Relaxed point defects in Ta4Cu2O11 (C2/c)

Each is one defect in a periodic cell, named by the atoms that it adds and removes. Nearby atoms may have rearranged, and its site needn't be the most stable one. Unless it was free, the lattice is the bulk crystal's, which may come from another functional.

N in place of one O atom (Cu12NO65Ta24, charge -1), loosely relaxed in r2SCAN:
102
Lattice="-10.6454 0 0.1223 -5.3227 9.4789 0.0611 3.6865 0 -12.4536" pbc="T T T"
Cu 1.093 1.582 -12.422
Cu -4.317 4.739 -12.359
Ta 1.024 4.726 -12.421
Ta -4.221 7.931 -12.353
Cu -1.663 3.055 -12.34
Cu -9.529 7.879 -12.268
O 0.831 0.113 -11.299
O -0.32 3.778 -11.257
O -2.865 1.049 -11.168
O -4.548 3.263 -11.237
O -9.846 6.397 -11.177
O -5.609 6.974 -11.199
O -5.614 0.594 -11.124
O -8.213 4.144 -11.102
O -2.862 7.346 -11.14
O -0.779 1.637 -9.614
O -6.116 4.793 -9.57
O -11.431 7.944 -9.464
Ta 0.821 0.454 -9.32
Ta -2.561 0.671 -9.332
O 1.406 2.412 -9.314
O -2.551 3.354 -9.283
Ta -4.502 3.613 -9.291
Ta -0.606 3.614 -9.27
O -3.929 5.581 -9.262
O -1.182 5.569 -9.292
O -6.486 8.735 -9.258
O -7.875 0.173 -9.181
Ta -5.93 0.459 -9.224
O -6.506 2.415 -9.228
Ta -7.874 3.832 -9.215
O -7.872 6.493 -9.225
Ta -9.821 6.776 -9.212
Ta -5.923 6.779 -9.235
Ta -2.547 6.994 -9.25
O -9.231 8.721 -9.2
O -4.307 1.642 -8.917
O -9.635 4.794 -8.873
O -4.307 7.952 -8.91
O 0.533 0.641 -7.358
O -2.211 1.016 -7.427
O -2.213 7.313 -7.373
O -0.577 3.262 -7.309
O -4.823 3.81 -7.317
O -7.564 4.168 -7.328
O -5.916 6.403 -7.259
O -5.874 0.097 -7.222
O -10.107 6.958 -7.239
Ta -0.836 1.575 -6.197
Cu -3.516 3.134 -6.192
Cu -6.191 7.883 -6.166
Cu -8.786 0.028 -6.076
Cu -6.118 1.581 -6.114
Cu -11.424 4.741 -6.069
Ta -6.153 4.73 -6.127
Cu -8.797 6.315 -6.088
Ta -11.443 7.922 -6.063
O -2.199 2.508 -5.051
O -6.388 3.061 -5.006
O -11.671 6.217 -4.954
O -6.415 9.35 -5.047
O -10.07 2.116 -4.885
O -4.739 5.307 -4.937
O -7.487 5.664 -4.94
O -12.792 8.822 -4.888
O -10.044 8.455 -4.846
O -2.649 4.67 -3.418
O -7.977 1.505 -3.34
O -7.963 7.836 -3.323
O -3.086 0.758 -3.052
Ta -2.463 2.694 -3.069
O -4.416 2.991 -3.051
Ta -4.402 5.619 -3.052
Ta -6.33 8.997 -3.086
O -4.4 9.231 -3.089
O -5.795 0.729 -3.01
Ta -9.718 2.509 -2.975
Ta -6.363 2.687 -3.018
O -11.109 3.913 -3.005
O -8.337 3.899 -2.979
Ta -11.676 5.852 -2.997
Ta -7.768 5.864 -2.961
O -9.716 6.126 -2.956
O -5.778 7.037 -3.03
Ta -9.721 8.802 -2.953
O -0.877 1.505 -2.904
O -13.658 7.033 -2.94
Ta -13.092 9.008 -2.904
O -6.163 4.676 -2.685
O -11.482 7.832 -2.632
O -4.061 5.298 -1.168
N -9.566 2.078 -1.08
O -6.689 2.503 -1.073
O -2.412 3.051 -1.103
O -9.38 8.454 -1.083
O -6.629 8.881 -1.094
O -11.959 5.661 -1.014
O -7.719 6.229 -1
O -13.081 9.347 -0.95
Cu -10.691 0.697 -0.326
Ta -8.116 1.575 0.071
Cu -10.636 6.358 0.106

N in place of one O atom (Cu12NO65Ta24, charge +1), loosely relaxed in r2SCAN:
102
Lattice="-10.6454 0 0.1223 -5.3227 9.4789 0.0611 3.6865 0 -12.4536" pbc="T T T"
Ta -4.292 1.597 -12.351
Cu 1.007 1.586 -12.408
Cu -1.666 3.191 -12.388
Cu -4.278 4.746 -12.352
Ta 0.984 4.76 -12.41
Cu -1.629 9.442 -12.366
Cu -9.633 7.917 -12.293
O 0.777 0.097 -11.317
O -5.639 0.659 -11.19
O -2.889 1.01 -11.164
O -4.53 3.265 -11.243
O -0.339 3.83 -11.246
O -9.87 6.434 -11.185
O -5.661 6.968 -11.203
O -2.9 7.326 -11.167
O -8.229 4.196 -11.116
O -0.803 1.648 -9.624
O -6.124 4.806 -9.571
O -11.453 7.968 -9.497
Ta 0.814 0.472 -9.353
Ta -2.565 0.679 -9.278
O 1.382 2.439 -9.34
O -2.563 3.353 -9.266
Ta -4.514 3.626 -9.274
Ta -0.616 3.628 -9.26
O -3.943 5.586 -9.265
O -1.191 5.585 -9.28
Ta -2.569 6.996 -9.289
O -7.888 0.21 -9.23
Ta -5.942 0.475 -9.214
O -6.508 2.435 -9.232
Ta -7.888 3.852 -9.231
O -7.89 6.51 -9.215
Ta -9.842 6.789 -9.205
Ta -5.942 6.791 -9.229
O -9.264 8.747 -9.19
O -6.519 8.744 -9.234
O -4.319 1.647 -8.919
O -9.645 4.811 -8.863
O -4.325 7.971 -8.946
O 0.536 0.659 -7.377
O -2.217 1.011 -7.387
O -2.256 7.347 -7.395
O -0.583 3.265 -7.291
O -4.782 3.818 -7.292
O -7.548 4.187 -7.341
O -5.901 6.434 -7.253
O -5.934 0.107 -7.242
O -10.151 6.964 -7.231
Ta -0.812 1.567 -6.206
Cu -0.852 4.748 -6.188
Ta -6.143 4.765 -6.163
Cu -8.789 0.017 -6.107
Cu -6.146 1.591 -6.134
Cu -3.451 3.172 -6.148
Cu -8.82 6.317 -6.094
Ta -11.501 7.917 -6.079
Cu -6.112 7.91 -6.141
O -2.14 2.49 -5.001
O -6.384 3.087 -5.034
O -7.49 5.672 -4.954
O -6.344 9.375 -5.016
O -10.013 2.108 -4.856
O -4.732 5.309 -4.918
O -11.756 6.217 -4.94
O -10.069 8.466 -4.899
O -12.829 8.842 -4.862
O -8.016 7.819 -3.371
O -7.922 1.436 -3.298
O -2.753 4.561 -3.326
O -2.827 0.662 -3.058
N -5.183 1.22 -3.134
Ta -6.481 2.747 -3.084
Ta -4.43 5.695 -3.058
Ta -9.709 2.507 -3.007
O -4.431 2.454 -3.033
Ta -2.342 2.637 -3.012
O -11.131 3.888 -2.996
O -8.355 3.903 -3.045
Ta -11.685 5.846 -2.997
Ta -7.792 5.864 -2.985
O -9.762 6.089 -2.976
O -13.626 6.992 -2.963
O -5.835 7.051 -3.042
Ta -9.705 8.842 -3.036
Ta -6.415 9.003 -3.049
O -4.454 9.174 -3.023
Ta -13.242 8.935 -2.902
O -0.753 1.513 -2.729
O -6.121 4.652 -2.728
O -11.479 7.986 -2.694
O -4.106 5.318 -1.181
O -9.365 2.172 -1.138
O -6.655 2.53 -1.088
O -2.452 3.057 -1.073
O -9.369 8.473 -1.141
O -6.622 8.801 -1.073
O -11.996 5.704 -1.045
O -7.751 6.204 -1.04
O -13.08 9.382 -0.973
Cu -10.674 6.336 0.107
Ta -8.006 7.91 0.089

N in place of one O atom (Cu12NO65Ta24, charge +3), loosely relaxed in r2SCAN:
102
Lattice="-10.6454 0 0.1223 -5.3227 9.4789 0.0611 3.6865 0 -12.4536" pbc="T T T"
Cu 0.969 1.589 -12.42
Ta -4.072 1.512 -12.222
O 0.758 0.12 -11.293
O -4.481 3.23 -11.305
O -0.338 3.801 -11.317
O -5.572 0.589 -11.199
O -9.822 6.41 -11.235
O -5.652 7.028 -11.224
O -2.877 7.403 -11.237
O -2.741 0.847 -11.133
O -8.227 4.139 -11.133
O -0.831 1.633 -9.56
O -6.101 4.78 -9.648
O -11.415 7.972 -9.536
O 1.397 2.419 -9.356
Ta -0.632 3.636 -9.353
Ta 0.811 0.486 -9.326
O -2.561 3.448 -9.327
Ta -4.488 3.635 -9.303
O -3.959 5.636 -9.33
O -1.164 5.619 -9.347
Ta -9.829 6.745 -9.254
Ta -5.89 6.751 -9.252
Ta -2.542 7.051 -9.345
O -7.87 0.179 -9.228
Ta -5.939 0.479 -9.222
Ta -2.546 0.572 -9.178
O -6.508 2.421 -9.241
Ta -7.877 3.857 -9.238
O -7.864 6.418 -9.246
O -9.221 8.682 -9.153
O -6.495 8.692 -9.142
O -4.281 1.645 -9.014
O -4.299 7.981 -8.963
O -9.654 4.778 -8.877
O -0.643 3.286 -7.355
O -2.224 7.374 -7.442
O -5.854 0.11 -7.261
O 0.511 0.681 -7.322
O -2.289 1.004 -7.33
O -4.796 3.849 -7.35
O -7.52 4.207 -7.349
O -10.116 6.936 -7.258
O -5.878 6.455 -7.244
Cu -6.072 1.605 -6.178
Ta -0.862 1.68 -6.234
Cu -3.505 3.2 -6.187
Ta -6.137 4.801 -6.172
Cu -0.895 4.761 -6.243
Cu -6.088 7.964 -6.153
Cu -3.487 9.406 -6.196
Cu -8.791 6.307 -6.111
Ta -11.449 7.896 -6.141
O -6.353 3.071 -5.06
O -2.243 2.512 -5.019
O -11.742 6.229 -5
O -6.355 9.434 -5.022
O -10.187 2.426 -4.856
O -4.681 5.259 -4.903
O -7.488 5.664 -4.94
O -12.798 8.807 -4.908
O -10.071 8.407 -4.845
O -7.963 1.468 -3.486
O -2.427 4.591 -3.367
O -8.028 7.744 -3.282
O -3.012 0.692 -3.167
O 0.887 0.016 -3.125
O -5.823 0.767 -3.057
Ta -6.451 2.749 -3.132
Ta -2.656 2.659 -3.059
Ta -4.458 5.74 -3.067
Ta -6.425 9.043 -3.104
Ta -9.694 2.24 -3.045
O -4.501 2.959 -3.027
O -8.342 3.741 -3.045
O -9.886 5.704 -3.043
Ta -7.918 5.761 -2.99
Ta -11.76 6.006 -3.036
O -13.663 7.084 -2.995
O -5.667 7.196 -3.045
Ta -9.754 8.883 -3.015
Ta -13.09 9.029 -2.953
O -0.906 1.67 -2.854
O -6.233 4.732 -2.731
O -11.472 7.862 -2.608
O -4.046 5.295 -1.248
O -6.715 2.508 -1.117
O -2.471 3.027 -1.119
O -10.003 3.153 -1.14
O -11.903 5.591 -1.079
O -7.871 6.234 -1.065
O -9.407 8.533 -1.148
O -6.645 9.004 -1.103
O -13.077 9.396 -0.99
N -9.568 1.929 -0.938
Cu -10.62 0.425 -0.046
Cu -5.365 3.22 -0.029
Cu -8.198 4.725 0
Ta -13.278 4.738 0.119
Cu -10.617 6.281 0.091
Cu -13.256 7.902 0.129
Ta -8.002 7.967 0.074

N in place of one O atom (Cu12NO65Ta24, atomic moments summing to 0.9 μB), loosely relaxed in r2SCAN:
102
Lattice="-10.6454 0 0.1223 -5.3227 9.4789 0.0611 3.6865 0 -12.4536" pbc="T T T"
Cu 3.654 0.018 -12.432
Ta -4.334 1.556 -12.346
Cu -1.547 2.928 -12.301
Cu -6.923 6.126 -12.278
O 0.775 0.055 -11.34
O -5.639 0.614 -11.175
O -4.457 3.317 -11.249
O -0.287 3.794 -11.23
O -9.846 6.425 -11.193
O -5.644 6.909 -11.164
O -2.886 7.335 -11.171
O -2.84 1.109 -11.132
O -8.175 4.25 -11.103
O -0.763 1.659 -9.604
O -6.106 4.836 -9.519
O -11.445 7.97 -9.495
Ta 0.832 0.46 -9.42
Ta -4.487 3.645 -9.367
Ta -2.55 0.747 -9.26
O -6.488 2.436 -9.272
O -3.868 5.558 -9.253
O -1.156 5.588 -9.297
Ta -2.558 6.986 -9.287
O -7.868 0.212 -9.239
Ta -5.914 0.472 -9.185
O -9.234 2.44 -9.216
O -2.522 3.314 -9.242
Ta -0.58 3.636 -9.24
Ta -7.862 3.843 -9.223
O -7.881 6.579 -9.204
Ta -9.832 6.81 -9.242
Ta -5.96 6.828 -9.17
O -9.272 8.79 -9.197
O -6.507 8.776 -9.236
O -4.318 1.673 -8.911
O -9.606 4.832 -8.87
O -4.311 7.969 -8.944
O 0.541 0.641 -7.401
O -2.223 1.062 -7.37
O -2.231 7.344 -7.4
O -0.534 3.272 -7.284
O -4.764 3.796 -7.307
O -7.527 4.181 -7.335
O -10.123 6.98 -7.251
O -5.919 0.112 -7.226
O -5.895 6.424 -7.23
Ta -0.739 1.559 -6.205
Cu -3.466 3.041 -6.211
Ta -6.064 4.68 -6.16
Cu -3.483 9.441 -6.197
Cu -6.111 1.592 -6.104
Cu -8.813 6.257 -6.141
Ta -11.463 7.882 -6.074
Cu -6.108 7.902 -6.116
Cu -11.423 4.745 -6.048
O -2.144 2.488 -5.017
O -6.356 3.075 -4.99
O -7.494 5.64 -4.978
O -6.35 9.376 -4.995
O -10.045 2.159 -4.871
O -4.742 5.373 -4.924
O -11.719 6.225 -4.948
O -10.076 8.472 -4.856
O -12.811 8.85 -4.901
O -7.937 1.563 -3.351
O -2.642 4.73 -3.386
O -8.007 7.848 -3.329
O -3.011 0.718 -3.064
Ta -2.464 2.736 -3.09
O -4.389 2.931 -3.06
Ta -4.376 5.742 -3.059
Ta -7.697 5.891 -3.062
O -3.206 7.236 -3.073
O -5.792 0.734 -3.004
Ta -6.323 2.727 -2.999
O -11.092 3.852 -3.034
Ta -11.567 5.791 -2.995
O -9.686 6.083 -3.048
O -5.845 7.101 -3.028
Ta -9.762 8.804 -2.973
Ta -6.426 9.07 -3.025
O -9.751 0.045 -2.929
Ta -9.742 2.364 -2.925
O -8.31 3.9 -2.857
Ta -13.092 9.068 -2.94
O -0.892 1.546 -2.674
O -6.115 4.718 -2.704
O -11.524 7.807 -2.662
O -4.039 5.375 -1.177
O -6.599 2.496 -1.056
O -2.462 3.056 -1.082
O -9.412 8.429 -1.105
O -6.664 8.789 -1.053
N -9.404 2.429 -0.962
O -11.932 5.624 -1.045
O -7.869 6.081 -1.009
O -13.094 9.391 -0.953
Cu -8.645 4.217 -0.738
Cu -2.718 1.539 -0.005
Ta -2.691 4.709 0.021
Ta -8.017 7.741 0.064
Cu -13.327 7.901 0.15

N in place of one O atom (Cu12NO65Ta24, charge +2, atomic moments summing to 0.9 μB), loosely relaxed in r2SCAN:
102
Lattice="-10.6454 0 0.1223 -5.3227 9.4789 0.0611 3.6865 0 -12.4536" pbc="T T T"
Cu 0.987 1.584 -12.412
Ta -4.124 1.536 -12.268
O 0.77 0.111 -11.293
O -4.499 3.239 -11.301
O -0.329 3.803 -11.313
O -5.573 0.591 -11.179
O -9.833 6.409 -11.228
O -5.644 7.011 -11.22
O -2.879 7.385 -11.221
O -2.793 0.912 -11.124
O -8.224 4.147 -11.131
O -0.824 1.631 -9.574
O -6.101 4.783 -9.636
O -11.421 7.968 -9.52
O 1.393 2.425 -9.357
Ta -0.626 3.63 -9.35
Ta 0.811 0.484 -9.321
O -2.559 3.43 -9.334
Ta -4.487 3.629 -9.315
O -3.953 5.628 -9.317
O -1.165 5.612 -9.341
Ta -5.896 6.756 -9.256
Ta -2.547 7.039 -9.33
O -7.874 0.182 -9.219
Ta -5.941 0.484 -9.245
Ta -2.553 0.589 -9.194
O -6.515 2.425 -9.249
Ta -7.876 3.865 -9.236
O -7.867 6.417 -9.242
Ta -9.835 6.747 -9.246
O -9.219 8.684 -9.165
O -6.499 8.698 -9.169
O -4.293 1.647 -8.972
O -4.302 7.979 -8.953
O -9.654 4.78 -8.876
O -0.635 3.284 -7.356
O -4.798 3.853 -7.355
O -2.225 7.356 -7.429
O -5.86 0.106 -7.259
O 0.513 0.686 -7.326
O -2.27 1.003 -7.344
O -7.522 4.205 -7.347
O -10.113 6.938 -7.254
O -5.877 6.456 -7.249
Cu -6.059 1.608 -6.178
Ta -0.857 1.683 -6.219
Cu -3.52 3.174 -6.195
Ta -6.128 4.801 -6.176
Cu -0.874 4.761 -6.241
Cu -6.08 7.963 -6.156
Cu -3.502 9.407 -6.182
Cu -8.785 6.306 -6.108
Ta -11.447 7.913 -6.144
O -6.345 3.073 -5.064
O -2.26 2.497 -5.022
O -11.735 6.227 -4.997
O -6.357 9.427 -5.024
O -4.672 5.261 -4.908
O -7.469 5.675 -4.944
O -12.803 8.804 -4.907
O -10.204 2.422 -4.834
O -10.076 8.405 -4.838
O -7.961 1.469 -3.473
O -2.415 4.585 -3.367
O -8.027 7.746 -3.289
O -3.02 0.688 -3.151
O 0.89 0.008 -3.109
O -5.82 0.759 -3.055
Ta -6.444 2.743 -3.135
Ta -2.646 2.656 -3.058
O -8.315 3.749 -3.086
Ta -4.45 5.737 -3.071
O -5.668 7.186 -3.053
Ta -6.422 9.041 -3.104
Ta -9.684 2.251 -3.003
O -4.494 2.956 -3.038
O -9.874 5.714 -3.038
Ta -7.901 5.756 -2.992
Ta -11.746 6 -3.042
O -13.66 7.081 -3.002
Ta -9.751 8.868 -3.003
Ta -13.09 9.031 -2.954
O -0.914 1.649 -2.863
O -6.214 4.727 -2.731
O -11.476 7.857 -2.605
O -4.038 5.306 -1.25
O -10.033 3.223 -1.22
O -6.694 2.508 -1.123
O -2.483 3.024 -1.114
O -11.906 5.596 -1.079
O -7.847 6.235 -1.073
O -9.411 8.515 -1.137
O -6.658 8.963 -1.109
O -13.083 9.387 -0.989
N -9.596 1.956 -0.933
Cu -10.662 0.492 -0.074
Cu -5.353 3.193 -0.008
Cu -8.203 4.727 -0.007
Ta -13.272 4.744 0.116
Cu -10.607 6.261 0.094
Cu -13.278 7.903 0.139
Ta -7.985 7.952 0.074
